Relaxed structures from a DFT study of these cases:
- MoO2Cl2 adsorbed on a full inhibitor layer of trimethoxy(propyl)silane (bound by Si(nPr)(OMe)3 → SiC6H15O3* + ½ H2; 1.9 per nm²) on bare Ru(0001)
- the reaction MoO2Cl2 → MoOCl2* + O* at a full inhibitor layer of trimethoxy(propyl)silane (bound by Si(nPr)(OMe)3 → SiC6H15O3* + ½ H2; 1.9 per nm²) on bare Ru(0001)
- the reaction MoO2Cl2 → MoO2Cl* + Cl* at a full inhibitor layer of trimethoxy(propyl)silane (bound by Si(nPr)(OMe)3 → SiC6H15O3* + ½ H2; 1.9 per nm²) on bare Ru(0001)
- the reaction MoO2Cl2 → MoO2Cl2* (between the inhibitors) at a full inhibitor layer of trimethoxy(propyl)silane (bound by Si(nPr)(OMe)3 → SiC6H15O3* + ½ H2; 1.9 per nm²) on bare Ru(0001)
- the reaction [C6H15O3Si]* + MoO2Cl2 → Cl* + [C6H15O3Si]MoO2Cl* at a full inhibitor layer of trimethoxy(propyl)silane (bound by Si(nPr)(OMe)3 → SiC6H15O3* + ½ H2; 1.9 per nm²) on bare Ru(0001)
- MoO2Cl2 adsorbed on a full inhibitor layer of trimethoxy(propyl)silane (bound by Si(nPr)(OMe)3 → SiC6H15O3* + ½ H2; 1.9 per nm²), less one molecule per cell, on bare Ru(0001)
- the reaction MoO2Cl2 → MoO2Cl* + Cl* at a full inhibitor layer of trimethoxy(propyl)silane (bound by Si(nPr)(OMe)3 → SiC6H15O3* + ½ H2; 1.9 per nm²), less one molecule per cell, on bare Ru(0001)

They can include metastable forms and reference structures, such as a clean host or a free molecule. Learned potentials proposed many of the starting structures, and made any amorphous part.

A slab (C18Cl2H45MoO11Ru100Si3), relaxed in r2SCAN+rVV10 with the first 50 atoms held:
180
Lattice="13.485 0 0 -6.7425 11.6784 0 0 0 27.5" pbc="T T F"
Ru 0 1.557 6
Ru 2.697 1.557 6
Ru 5.394 1.557 6
Ru 8.091 1.557 6
Ru 10.788 1.557 6
Ru -1.349 3.893 6
Ru 1.348 3.893 6
Ru 4.045 3.893 6
Ru 6.742 3.893 6
Ru 9.439 3.893 6
Ru -2.697 6.229 6
Ru 0 6.229 6
Ru 2.697 6.229 6
Ru 5.394 6.229 6
Ru 8.091 6.229 6
Ru -4.046 8.564 6
Ru -1.349 8.564 6
Ru 1.348 8.564 6
Ru 4.045 8.564 6
Ru 6.742 8.564 6
Ru -5.394 10.9 6
Ru -2.697 10.9 6
Ru 0 10.9 6
Ru 2.697 10.9 6
Ru 5.394 10.9 6
Ru 1.348 0.779 8.126
Ru 4.045 0.779 8.126
Ru 6.742 0.779 8.126
Ru 9.439 0.779 8.126
Ru 12.136 0.779 8.126
Ru 0 3.114 8.126
Ru 2.697 3.114 8.126
Ru 5.394 3.114 8.126
Ru 8.091 3.114 8.126
Ru 10.788 3.114 8.126
Ru -1.349 5.45 8.126
Ru 1.348 5.45 8.126
Ru 4.045 5.45 8.126
Ru 6.742 5.45 8.126
Ru 9.439 5.45 8.126
Ru -2.697 7.786 8.126
Ru 0 7.786 8.126
Ru 2.697 7.786 8.126
Ru 5.394 7.786 8.126
Ru 8.091 7.786 8.126
Ru -4.046 10.121 8.126
Ru -1.349 10.121 8.126
Ru 1.348 10.121 8.126
Ru 4.045 10.121 8.126
Ru 6.742 10.121 8.126
Ru 0 1.552 10.248
Ru 2.691 1.558 10.248
Ru -1.346 3.894 10.247
Ru -2.695 6.225 10.241
Ru 5.39 6.226 10.244
Ru -1.347 8.571 10.246
Ru 5.391 10.904 10.249
Ru 5.399 1.556 10.25
Ru 8.09 1.555 10.257
Ru 10.789 1.558 10.251
Ru 1.346 3.898 10.264
Ru 4.044 3.893 10.253
Ru 6.738 3.892 10.261
Ru 9.44 3.896 10.254
Ru -0.001 6.224 10.253
Ru 2.696 6.227 10.259
Ru 8.089 6.24 10.256
Ru -4.055 8.568 10.27
Ru 1.347 8.56 10.257
Ru 4.043 8.564 10.252
Ru 6.749 8.563 10.256
Ru -5.391 10.894 10.269
Ru -2.695 10.9 10.25
Ru 0.004 10.905 10.254
Ru 2.691 10.9 10.263
Ru 1.354 0.793 12.28
Ru 4.02 0.8 12.279
Ru 6.725 0.802 12.347
Ru 9.471 0.796 12.341
Ru 12.135 0.777 12.265
Ru -0.01 3.088 12.332
Ru 2.722 3.094 12.282
Ru 5.361 3.124 12.312
Ru 8.107 3.143 12.29
Ru 10.769 3.121 12.276
Ru 6.732 5.427 12.303
Ru 9.426 5.425 12.282
Ru -1.381 5.466 12.345
Ru 1.376 5.462 12.347
Ru 4.057 5.45 12.292
Ru -2.684 7.791 12.286
Ru -0.004 7.801 12.276
Ru 2.728 7.784 12.285
Ru 5.35 7.78 12.284
Ru -4.021 10.137 12.349
Ru -1.344 10.109 12.273
Ru 1.349 10.085 12.345
Ru 4.053 10.11 12.275
Ru 6.702 10.134 12.339
Ru 8.078 7.755 12.365
H -2.462 7.6 14.404
C 6.533 0.786 14.507
C -1.536 5.626 14.507
H 6.751 5.777 14.482
C 7.995 7.561 14.543
O 9.475 0.741 14.588
H 5.394 2.657 14.555
O -0.116 3.134 14.573
O 1.313 5.465 14.62
H 5.84 7.272 14.649
H -0.721 7.632 14.648
O -4.116 10.098 14.614
O 1.361 10.131 14.594
O 6.691 10.129 14.599
H 5.752 0.026 14.653
H 7.891 3.262 14.707
H 3.385 0.339 14.752
H -2.454 5.091 14.796
H 4.727 10.685 14.753
H 0.2 1.134 14.906
H 8.903 7.026 14.856
H 2.912 8.802 14.934
H 11.381 1.351 15.02
H 1.664 2.143 15.011
H 3.16 6.269 14.987
C 6.765 6.772 14.994
C -1.629 7.082 14.95
Si 8.064 0.036 15.124
H 10.156 2.632 15.088
Si -0.088 4.718 15.12
Si 8.02 9.277 15.146
C 6.119 2.09 15.187
H 3.067 4.504 15.217
H 1.276 8.178 15.228
C 10.361 1.584 15.332
C 0.603 2.088 15.258
C 1.926 9.047 15.344
C 2.545 5.451 15.372
C 5.5 10.246 15.393
C -3.527 11.151 15.402
C 7.259 3.011 15.578
H 5.167 9.265 15.739
H -2.577 10.799 15.807
H 6.882 3.95 15.98
H 5.532 1.859 16.087
H -4.189 11.436 16.219
H 0.478 2.19 16.337
H 7.901 2.557 16.339
H 5.696 10.89 16.252
H 10.23 1.403 16.4
H 2.325 5.586 16.431
C -1.881 7.323 16.436
H 2.009 9.326 16.396
C 6.646 6.5 16.494
H -2.02 8.388 16.642
O 8.295 0.002 16.746
O 0.118 4.625 16.745
H 5.79 5.856 16.712
O 3.196 2.553 16.753
H -2.78 6.794 16.765
O 7.883 9.569 16.752
H 7.543 6.001 16.87
H -1.041 6.965 17.036
H 6.522 7.43 17.053
H -0.404 11.096 17.239
H -1.883 4.502 17.329
C -0.887 4.171 17.641
H -0.884 3.078 17.709
H -4.523 8.038 17.665
C 0.484 11.558 17.683
C -4.784 9.089 17.808
H -3.869 9.683 17.888
H 6.947 0.864 18.065
Mo 3.668 2.138 18.331
O 4.06 0.487 18.453
H 0.823 10.938 18.514
H -0.672 4.575 18.63
H 8.143 9.188 18.74
Cl 5.444 3.438 18.96
Cl 1.984 2.684 19.776

A slab (C18Cl2H45MoO11Ru100Si3), relaxed in r2SCAN+rVV10 with the first 50 atoms held:
180
Lattice="13.485 0 0 -6.7425 11.6784 0 0 0 27.5" pbc="T T F"
Ru 0 1.557 6
Ru 2.697 1.557 6
Ru 5.394 1.557 6
Ru 8.091 1.557 6
Ru 10.788 1.557 6
Ru -1.349 3.893 6
Ru 1.348 3.893 6
Ru 4.045 3.893 6
Ru 6.742 3.893 6
Ru 9.439 3.893 6
Ru -2.697 6.229 6
Ru 0 6.229 6
Ru 2.697 6.229 6
Ru 5.394 6.229 6
Ru 8.091 6.229 6
Ru -4.046 8.564 6
Ru -1.349 8.564 6
Ru 1.348 8.564 6
Ru 4.045 8.564 6
Ru 6.742 8.564 6
Ru -5.394 10.9 6
Ru -2.697 10.9 6
Ru 0 10.9 6
Ru 2.697 10.9 6
Ru 5.394 10.9 6
Ru 1.348 0.779 8.126
Ru 4.045 0.779 8.126
Ru 6.742 0.779 8.126
Ru 9.439 0.779 8.126
Ru 12.136 0.779 8.126
Ru 0 3.114 8.126
Ru 2.697 3.114 8.126
Ru 5.394 3.114 8.126
Ru 8.091 3.114 8.126
Ru 10.788 3.114 8.126
Ru -1.349 5.45 8.126
Ru 1.348 5.45 8.126
Ru 4.045 5.45 8.126
Ru 6.742 5.45 8.126
Ru 9.439 5.45 8.126
Ru -2.697 7.786 8.126
Ru 0 7.786 8.126
Ru 2.697 7.786 8.126
Ru 5.394 7.786 8.126
Ru 8.091 7.786 8.126
Ru -4.046 10.121 8.126
Ru -1.349 10.121 8.126
Ru 1.348 10.121 8.126
Ru 4.045 10.121 8.126
Ru 6.742 10.121 8.126
Ru 0.003 1.552 10.249
Ru -1.347 3.892 10.249
Ru -2.696 6.224 10.245
Ru 5.39 6.228 10.243
Ru -1.347 8.57 10.243
Ru -2.693 10.902 10.249
Ru 8.087 1.548 10.26
Ru 2.692 1.557 10.251
Ru 5.4 1.555 10.252
Ru 10.788 1.558 10.255
Ru 1.345 3.899 10.262
Ru 4.04 3.895 10.252
Ru 6.739 3.893 10.254
Ru 9.439 3.894 10.263
Ru -0.001 6.226 10.252
Ru 2.696 6.23 10.255
Ru 8.091 6.239 10.251
Ru -4.055 8.567 10.264
Ru 1.348 8.561 10.256
Ru 4.043 8.565 10.254
Ru 6.749 8.564 10.257
Ru -5.392 10.898 10.267
Ru 0 10.905 10.25
Ru 2.691 10.901 10.266
Ru 5.392 10.903 10.251
Ru 1.363 0.793 12.285
Ru 4.028 0.804 12.289
Ru 9.483 0.784 12.344
Ru 12.138 0.776 12.266
Ru -0.006 3.088 12.332
Ru 2.724 3.093 12.285
Ru 5.348 3.139 12.292
Ru 8.105 3.136 12.299
Ru 10.78 3.118 12.28
Ru 4.055 5.449 12.288
Ru 6.73 5.435 12.293
Ru 9.43 5.433 12.283
Ru -1.378 5.467 12.348
Ru 1.374 5.47 12.342
Ru -2.682 7.79 12.283
Ru -0.007 7.803 12.273
Ru 2.725 7.793 12.284
Ru 5.35 7.782 12.286
Ru -4.018 10.129 12.338
Ru -1.348 10.122 12.274
Ru 1.339 10.097 12.339
Ru 4.053 10.107 12.278
Ru 6.71 10.135 12.343
Ru 6.714 0.809 12.371
Ru 8.078 7.749 12.362
H 7.813 3.008 14.342
H -2.496 7.552 14.445
C 6.726 1.108 14.535
C -1.528 5.604 14.511
H 6.697 5.767 14.485
C 7.965 7.53 14.543
O -4.032 9.972 14.547
O 9.536 0.652 14.617
O -0.098 3.135 14.564
H 6.065 3.168 14.614
O 1.319 5.482 14.609
H 5.802 7.284 14.558
O 1.227 10.16 14.584
O 6.786 10.15 14.603
H -0.761 7.626 14.704
H 0.186 1.121 14.841
H -2.432 5.042 14.795
H 4.864 10.817 14.813
H 5.749 0.783 14.908
C 6.947 2.574 14.917
H 8.849 6.954 14.855
H 1.373 8.148 14.919
H 11.398 1.42 14.982
C 6.703 6.78 14.962
C -1.655 7.047 14.987
H -2.088 10.416 15.023
H 3.528 0.122 15.065
Si 8.07 0.053 15.141
H 1.636 2.112 15.108
Si -0.066 4.714 15.12
H 3.192 4.709 15.068
H 3.052 6.479 15.066
Si 8.081 9.242 15.146
H 10.072 2.576 15.189
H 2.877 9.048 15.199
C 0.557 2.058 15.267
C 1.791 9.068 15.331
C -3.095 10.74 15.311
C 10.382 1.539 15.36
C 2.553 5.55 15.35
C 5.614 10.309 15.422
H 5.223 9.334 15.724
H 0.331 2.105 16.331
H 5.866 10.896 16.306
H 10.334 1.289 16.422
C 7.255 2.901 16.381
H 2.34 5.524 16.419
H 1.538 9.168 16.387
H -3.256 10.582 16.378
H 7.324 3.981 16.515
C 6.489 6.567 16.461
C -1.916 7.232 16.481
H 5.641 5.902 16.646
Cl 3.802 2.533 16.707
H 8.196 2.457 16.709
O 0.167 4.613 16.74
H -2.116 8.279 16.725
O -5.451 9.566 16.741
H -2.776 6.636 16.798
O 1.535 11.603 16.761
H 7.374 6.121 16.922
H 6.464 2.531 17.034
H 6.298 7.515 16.969
H -1.703 3.742 17.117
H -1.052 6.907 17.064
H -0.509 11.665 17.235
C -0.794 4.067 17.637
H 8.872 7.868 17.615
C 0.461 11.426 17.681
C -4.898 8.894 17.861
H 0.438 10.391 18.034
H -0.357 3.211 18.156
H -4.024 9.438 18.224
O 1.314 1.08 18.277
H -1.073 4.825 18.371
H 7.359 0.405 18.537
Mo 2.978 1.356 18.496
H 7.838 8.87 18.654
O -2.869 11.597 18.669
Cl 3.342 2.783 20.241

A slab (C18Cl2H45MoO11Ru100Si3, net moment 0.7 μB), relaxed in r2SCAN+rVV10 with the first 50 atoms held:
180
Lattice="13.485 0 0 -6.7425 11.6784 0 0 0 27.5" pbc="T T F"
Ru 0 1.557 6
Ru 2.697 1.557 6
Ru 5.394 1.557 6
Ru 8.091 1.557 6
Ru 10.788 1.557 6
Ru -1.349 3.893 6
Ru 1.348 3.893 6
Ru 4.045 3.893 6
Ru 6.742 3.893 6
Ru 9.439 3.893 6
Ru -2.697 6.229 6
Ru 0 6.229 6
Ru 2.697 6.229 6
Ru 5.394 6.229 6
Ru 8.091 6.229 6
Ru -4.046 8.564 6
Ru -1.349 8.564 6
Ru 1.348 8.564 6
Ru 4.045 8.564 6
Ru 6.742 8.564 6
Ru -5.394 10.9 6
Ru -2.697 10.9 6
Ru 0 10.9 6
Ru 2.697 10.9 6
Ru 5.394 10.9 6
Ru 1.348 0.779 8.126
Ru 4.045 0.779 8.126
Ru 6.742 0.779 8.126
Ru 9.439 0.779 8.126
Ru 12.136 0.779 8.126
Ru 0 3.114 8.126
Ru 2.697 3.114 8.126
Ru 5.394 3.114 8.126
Ru 8.091 3.114 8.126
Ru 10.788 3.114 8.126
Ru -1.349 5.45 8.126
Ru 1.348 5.45 8.126
Ru 4.045 5.45 8.126
Ru 6.742 5.45 8.126
Ru 9.439 5.45 8.126
Ru -2.697 7.786 8.126
Ru 0 7.786 8.126
Ru 2.697 7.786 8.126
Ru 5.394 7.786 8.126
Ru 8.091 7.786 8.126
Ru -4.046 10.121 8.126
Ru -1.349 10.121 8.126
Ru 1.348 10.121 8.126
Ru 4.045 10.121 8.126
Ru 6.742 10.121 8.126
Ru 0 1.552 10.249
Ru 2.691 1.559 10.249
Ru -1.346 3.894 10.247
Ru -2.696 6.225 10.241
Ru 5.39 6.226 10.245
Ru -1.347 8.572 10.246
Ru 5.391 10.905 10.25
Ru 5.399 1.556 10.251
Ru 8.09 1.556 10.256
Ru 10.789 1.558 10.251
Ru 1.347 3.897 10.264
Ru 4.044 3.893 10.254
Ru 6.738 3.892 10.262
Ru 9.44 3.897 10.254
Ru -0.001 6.225 10.252
Ru 2.696 6.227 10.259
Ru 8.089 6.24 10.256
Ru -4.055 8.569 10.269
Ru 1.348 8.559 10.258
Ru 4.043 8.564 10.253
Ru 6.749 8.563 10.255
Ru -5.391 10.895 10.27
Ru -2.694 10.9 10.251
Ru 0.004 10.905 10.254
Ru 2.691 10.9 10.263
Ru 1.352 0.794 12.281
Ru 4.021 0.799 12.279
Ru 6.725 0.802 12.343
Ru 9.47 0.796 12.341
Ru 12.135 0.777 12.265
Ru -0.009 3.089 12.333
Ru 2.72 3.094 12.283
Ru 5.361 3.122 12.315
Ru 8.108 3.142 12.289
Ru 10.77 3.12 12.276
Ru 6.732 5.429 12.304
Ru 9.426 5.426 12.282
Ru -1.382 5.466 12.341
Ru 1.375 5.462 12.347
Ru 4.056 5.451 12.293
Ru -2.684 7.791 12.286
Ru -0.004 7.801 12.276
Ru 2.728 7.785 12.285
Ru 5.351 7.781 12.284
Ru -4.022 10.137 12.349
Ru -1.344 10.11 12.273
Ru 1.348 10.086 12.345
Ru 4.053 10.11 12.275
Ru 6.702 10.134 12.34
Ru 8.078 7.755 12.362
H -2.467 7.606 14.385
C 6.53 0.797 14.498
H 5.413 2.686 14.519
C -1.54 5.632 14.5
H 6.749 5.777 14.473
C 7.995 7.559 14.538
O 9.471 0.741 14.586
O -0.123 3.142 14.57
O 1.308 5.47 14.613
H 5.84 7.274 14.641
H -0.724 7.638 14.632
O -4.116 10.095 14.608
O 1.35 10.137 14.592
O 6.692 10.124 14.596
H 5.742 0.047 14.653
H 3.373 0.343 14.745
H 7.914 3.269 14.69
H -2.457 5.098 14.794
H 4.731 10.692 14.754
H 0.171 1.139 14.909
H 8.902 7.023 14.854
C -1.633 7.089 14.934
H 11.378 1.344 15.02
H 1.645 2.136 15.029
H 3.161 6.269 14.972
C 6.764 6.772 14.986
H 2.908 8.82 14.955
Si 8.056 0.042 15.125
H 10.158 2.629 15.089
Si -0.092 4.726 15.119
Si 8.022 9.274 15.146
C 6.127 2.113 15.163
H 3.054 4.508 15.239
H 1.273 8.179 15.211
C 10.36 1.58 15.332
C 0.581 2.089 15.263
C 1.912 9.053 15.347
C 2.54 5.462 15.37
C 5.501 10.246 15.391
C -3.532 11.154 15.395
C 7.273 3.023 15.557
H 5.163 9.265 15.733
H -2.579 10.808 15.799
H 6.902 3.965 15.958
H 5.524 1.901 16.056
H -4.194 11.436 16.212
H 0.447 2.195 16.34
H 7.906 2.564 16.322
H 5.702 10.885 16.252
H 10.227 1.399 16.399
H 2.315 5.618 16.425
C -1.891 7.342 16.418
H 1.971 9.327 16.402
C 6.644 6.498 16.485
H -2.031 8.408 16.616
O 8.281 0.01 16.744
O 3.204 2.546 16.686
O 0.113 4.642 16.741
H 5.79 5.852 16.705
H -2.79 6.814 16.747
O 7.884 9.565 16.749
H 7.542 6.001 16.862
H -1.053 6.988 17.022
H 6.519 7.428 17.044
H -0.434 11.158 17.242
H -1.884 4.502 17.337
C -0.881 4.2 17.656
H -4.525 8.05 17.691
C 0.468 11.59 17.686
H -0.855 3.111 17.76
C -4.787 9.103 17.818
H -3.875 9.701 17.894
H 6.963 0.902 18.074
Mo 3.659 2.118 18.273
O 4.042 0.462 18.43
H 0.792 10.956 18.511
H -0.669 4.64 18.63
H 8.133 9.215 18.743
Cl 5.432 3.431 18.932
Cl 1.986 2.726 19.722

A slab (C18Cl2H45MoO11Ru100Si3), relaxed in r2SCAN+rVV10 with the first 50 atoms held:
180
Lattice="13.485 0 0 -6.7425 11.6784 0 0 0 27.5" pbc="T T F"
Ru 0 1.557 6
Ru 2.697 1.557 6
Ru 5.394 1.557 6
Ru 8.091 1.557 6
Ru 10.788 1.557 6
Ru -1.349 3.893 6
Ru 1.348 3.893 6
Ru 4.045 3.893 6
Ru 6.742 3.893 6
Ru 9.439 3.893 6
Ru -2.697 6.229 6
Ru 0 6.229 6
Ru 2.697 6.229 6
Ru 5.394 6.229 6
Ru 8.091 6.229 6
Ru -4.046 8.564 6
Ru -1.349 8.564 6
Ru 1.348 8.564 6
Ru 4.045 8.564 6
Ru 6.742 8.564 6
Ru -5.394 10.9 6
Ru -2.697 10.9 6
Ru 0 10.9 6
Ru 2.697 10.9 6
Ru 5.394 10.9 6
Ru 1.348 0.779 8.126
Ru 4.045 0.779 8.126
Ru 6.742 0.779 8.126
Ru 9.439 0.779 8.126
Ru 12.136 0.779 8.126
Ru 0 3.114 8.126
Ru 2.697 3.114 8.126
Ru 5.394 3.114 8.126
Ru 8.091 3.114 8.126
Ru 10.788 3.114 8.126
Ru -1.349 5.45 8.126
Ru 1.348 5.45 8.126
Ru 4.045 5.45 8.126
Ru 6.742 5.45 8.126
Ru 9.439 5.45 8.126
Ru -2.697 7.786 8.126
Ru 0 7.786 8.126
Ru 2.697 7.786 8.126
Ru 5.394 7.786 8.126
Ru 8.091 7.786 8.126
Ru -4.046 10.121 8.126
Ru -1.349 10.121 8.126
Ru 1.348 10.121 8.126
Ru 4.045 10.121 8.126
Ru 6.742 10.121 8.126
Ru 5.399 1.547 10.247
Ru 2.694 1.556 10.246
Ru 6.755 3.878 10.23
Ru 9.445 3.898 10.25
Ru 5.378 6.237 10.203
Ru 4.043 8.574 10.245
Ru 5.406 10.906 10.244
Ru 8.098 1.547 10.252
Ru -0.002 1.551 10.258
Ru 10.79 1.555 10.261
Ru -1.35 3.896 10.252
Ru 1.344 3.895 10.253
Ru 4.034 3.903 10.253
Ru -2.7 6.219 10.255
Ru -0.001 6.223 10.256
Ru 2.701 6.224 10.266
Ru 8.097 6.212 10.259
Ru -4.04 8.577 10.273
Ru -1.348 8.565 10.259
Ru 1.343 8.561 10.253
Ru 6.744 8.576 10.262
Ru -5.389 10.897 10.259
Ru -2.699 10.9 10.259
Ru 0.009 10.907 10.263
Ru 2.691 10.902 10.274
Ru 1.35 0.778 12.283
Ru 4.02 0.809 12.276
Ru 6.7 0.79 12.349
Ru 9.444 0.801 12.336
Ru 12.15 0.784 12.279
Ru 0.001 3.097 12.32
Ru 2.733 3.104 12.271
Ru 5.381 3.093 12.281
Ru 8.097 3.119 12.283
Ru 10.775 3.117 12.284
Ru 4.049 5.439 12.315
Ru 6.756 5.389 12.306
Ru 1.395 5.469 12.339
Ru -2.677 7.784 12.296
Ru -0.001 7.787 12.279
Ru 2.688 7.795 12.27
Ru 5.386 7.788 12.304
Ru 8.128 7.801 12.314
Ru -1.343 10.107 12.286
Ru 1.365 10.075 12.347
Ru 4.072 10.095 12.283
Ru 9.416 5.407 12.359
Ru -1.373 5.462 12.362
Ru -4.04 10.143 12.367
Ru 6.712 10.131 12.377
O 5.595 6.244 13.737
C 6.334 0.468 14.45
H 5.514 3.381 14.407
O 8.171 7.704 14.379
H 4.252 10.406 14.359
O 0.133 3.147 14.531
C -1.465 5.537 14.526
C 6.357 9.879 14.515
H -0.872 11.14 14.478
O 9.326 0.797 14.569
O 1.402 5.527 14.628
Mo 7.433 6.136 14.582
H 6.098 8.815 14.629
O 1.443 10.103 14.586
H 1.12 1.357 14.727
H 2.189 2.792 14.693
H -2.595 7.365 14.677
H -0.849 7.607 14.66
H -2.236 9.567 14.746
O -4.206 10.144 14.67
H -2.331 4.928 14.814
H 12.035 0.06 14.861
H 4.391 1.299 14.883
H 10.988 1.965 14.872
H 3.205 6.458 14.969
C 5.143 10.659 14.999
C 1.231 2.39 15.06
Si 0.034 4.721 15.108
C -1.641 6.956 15.071
H 1.181 8.14 15.123
H 2.87 8.697 15.083
Si 1.224 11.664 15.106
C 5.421 1.375 15.277
C 10.016 1.794 15.343
H 9.454 2.727 15.345
C 5.792 2.84 15.337
H 3.211 4.726 15.31
C 2.622 5.641 15.393
C 1.849 8.969 15.362
C -2.985 10.004 15.411
H 6.864 3.002 15.477
Si -5.632 10.067 15.567
H -2.644 10.979 15.754
Cl 8.927 4.987 15.99
H 1.207 2.428 16.148
H 5.265 3.369 16.134
H 5.368 0.991 16.308
H -3.149 9.339 16.256
H 10.161 1.427 16.362
H 2.379 5.84 16.437
H 1.799 9.212 16.423
C 4.724 10.363 16.44
O -5.769 11.489 16.401
Cl 6.018 6.116 16.527
C -1.646 7.103 16.597
H 4.69 9.283 16.612
O 0.247 4.548 16.731
O 8.165 8.947 16.724
H 3.742 10.779 16.675
O 1.358 11.57 16.735
H 2.722 0.849 16.829
H -1.673 8.153 16.892
H -2.516 6.606 17.029
H -0.745 6.67 17.032
H 5.45 10.793 17.132
C 1.946 0.257 17.328
H 7.734 1.889 17.267
H -0.693 2.78 17.308
H -1.74 4.219 17.29
C -0.729 3.859 17.505
C 7.815 0.891 17.705
H -4.309 11.102 17.845
C 7.635 8.898 18.036
H 1.456 0.888 18.075
H 6.846 8.147 18.084
H 6.878 0.654 18.214
H 8.621 0.899 18.442
H 7.231 9.865 18.354
H -0.511 4.032 18.559
H 8.437 8.61 18.72

A slab (C18Cl2H45MoO11Ru100Si3), relaxed in r2SCAN+rVV10 with the first 50 atoms held:
180
Lattice="13.485 0 0 -6.7425 11.6784 0 0 0 27.5" pbc="T T F"
Ru 0 1.557 6
Ru 2.697 1.557 6
Ru 5.394 1.557 6
Ru 8.091 1.557 6
Ru 10.788 1.557 6
Ru -1.349 3.893 6
Ru 1.348 3.893 6
Ru 4.045 3.893 6
Ru 6.742 3.893 6
Ru 9.439 3.893 6
Ru -2.697 6.229 6
Ru 0 6.229 6
Ru 2.697 6.229 6
Ru 5.394 6.229 6
Ru 8.091 6.229 6
Ru -4.046 8.564 6
Ru -1.349 8.564 6
Ru 1.348 8.564 6
Ru 4.045 8.564 6
Ru 6.742 8.564 6
Ru -5.394 10.9 6
Ru -2.697 10.9 6
Ru 0 10.9 6
Ru 2.697 10.9 6
Ru 5.394 10.9 6
Ru 1.348 0.779 8.126
Ru 4.045 0.779 8.126
Ru 6.742 0.779 8.126
Ru 9.439 0.779 8.126
Ru 12.136 0.779 8.126
Ru 0 3.114 8.126
Ru 2.697 3.114 8.126
Ru 5.394 3.114 8.126
Ru 8.091 3.114 8.126
Ru 10.788 3.114 8.126
Ru -1.349 5.45 8.126
Ru 1.348 5.45 8.126
Ru 4.045 5.45 8.126
Ru 6.742 5.45 8.126
Ru 9.439 5.45 8.126
Ru -2.697 7.786 8.126
Ru 0 7.786 8.126
Ru 2.697 7.786 8.126
Ru 5.394 7.786 8.126
Ru 8.091 7.786 8.126
Ru -4.046 10.121 8.126
Ru -1.349 10.121 8.126
Ru 1.348 10.121 8.126
Ru 4.045 10.121 8.126
Ru 6.742 10.121 8.126
Ru 8.086 1.546 10.229
Ru 2.692 1.553 10.243
Ru 10.79 1.551 10.242
Ru 4.039 3.892 10.239
Ru 9.444 3.906 10.232
Ru -2.692 6.223 10.229
Ru 4.045 8.566 10.249
Ru -5.385 10.898 10.244
Ru 5.406 10.901 10.245
Ru 5.405 1.548 10.257
Ru 0 1.555 10.256
Ru -1.341 3.902 10.258
Ru 1.344 3.898 10.255
Ru 6.741 3.893 10.271
Ru -0.003 6.224 10.26
Ru 2.701 6.229 10.254
Ru 5.399 6.229 10.266
Ru 8.096 6.219 10.251
Ru -4.051 8.57 10.29
Ru -1.35 8.571 10.26
Ru 1.34 8.559 10.255
Ru 6.752 8.569 10.254
Ru -2.706 10.892 10.267
Ru 0.006 10.906 10.266
Ru 2.682 10.89 10.269
Ru 1.335 0.761 12.271
Ru 4.012 0.801 12.276
Ru 9.437 0.794 12.282
Ru 12.158 0.774 12.274
Ru 0.019 3.095 12.318
Ru 2.719 3.11 12.266
Ru 5.365 3.093 12.286
Ru 8.101 3.073 12.299
Ru 10.772 3.105 12.285
Ru 9.45 5.437 12.35
Ru 1.391 5.481 12.337
Ru 4.027 5.458 12.277
Ru -2.688 7.773 12.292
Ru -0.01 7.784 12.284
Ru 2.724 7.776 12.269
Ru 5.36 7.794 12.288
Ru -1.346 10.13 12.308
Ru 1.356 10.078 12.35
Ru 4.046 10.123 12.28
Ru 6.693 0.746 12.363
Ru 6.648 5.385 12.366
Ru -1.366 5.451 12.357
Ru 8.086 7.82 12.35
Ru -4.071 10.121 12.375
Ru 6.687 10.133 12.35
Cl 9.552 2.279 14.223
H -1.291 10.722 14.187
C 5.95 0.08 14.278
H 3.985 10.419 14.303
H 3.923 0.967 14.421
H 5.174 3.053 14.434
O 6.503 5.339 14.419
Mo 8.194 5.954 14.412
O 8.148 7.735 14.435
C 6.12 9.818 14.411
H 2.379 2.958 14.455
O 0.291 3.126 14.543
C -1.351 5.503 14.525
H 5.885 8.741 14.541
H -2.442 7.344 14.638
H -0.711 7.576 14.554
O 1.363 10.003 14.619
H 1.45 1.433 14.711
O 1.486 5.53 14.652
H 11.843 0.028 14.775
H -2.217 4.912 14.836
H 2.771 8.522 14.792
O -4.373 10.155 14.764
H 3.359 6.334 14.874
C 4.919 10.628 14.903
C 4.888 0.941 14.992
C 1.507 2.493 14.96
C -1.486 6.938 15.025
H -2.432 9.528 14.987
Si 0.135 4.692 15.128
H 1.119 8.038 15.245
C 5.322 2.366 15.292
C 1.854 8.841 15.299
C 2.698 5.652 15.415
H 3.202 4.688 15.508
Si 7.586 10.112 15.483
Si 0.485 11.143 15.455
H 6.379 2.437 15.551
C -3.331 9.609 15.591
H 4.592 0.448 15.928
H 1.634 2.614 16.038
H -3.615 8.624 15.952
H 4.733 2.8 16.106
O -6.081 11.618 16.142
O 8.348 0.415 16.15
Cl 9.156 4.998 16.317
H 2.084 9.076 16.339
H 2.461 6.042 16.407
H 6.407 7.589 16.373
H -3.14 10.261 16.447
C 4.524 10.361 16.358
C -1.431 7.164 16.537
H 4.397 9.289 16.532
H 3.594 10.876 16.605
O -0.343 10.412 16.675
H 8.255 2.373 16.789
O 0.344 4.527 16.751
H -1.527 8.224 16.771
O 7.689 9.174 16.823
H -0.48 6.814 16.948
H -2.233 6.619 17.037
H 5.31 10.719 17.025
H 2.4 0.63 17.054
H -0.807 2.816 17.086
C 8.174 1.362 17.192
C 7.037 7.976 17.181
C 1.372 0.335 17.3
H 7.78 7.216 17.431
C -0.623 3.808 17.515
H -1.573 4.349 17.552
H 0.866 1.198 17.741
H 7.208 1.249 17.695
H 8.972 1.217 17.925
H 0.338 8.978 17.998
C 0.166 10.057 17.951
H -5.335 11.209 18.039
H 6.407 8.158 18.056
H 1.104 10.572 18.176
H -0.235 3.693 18.527
H -0.573 10.324 18.709
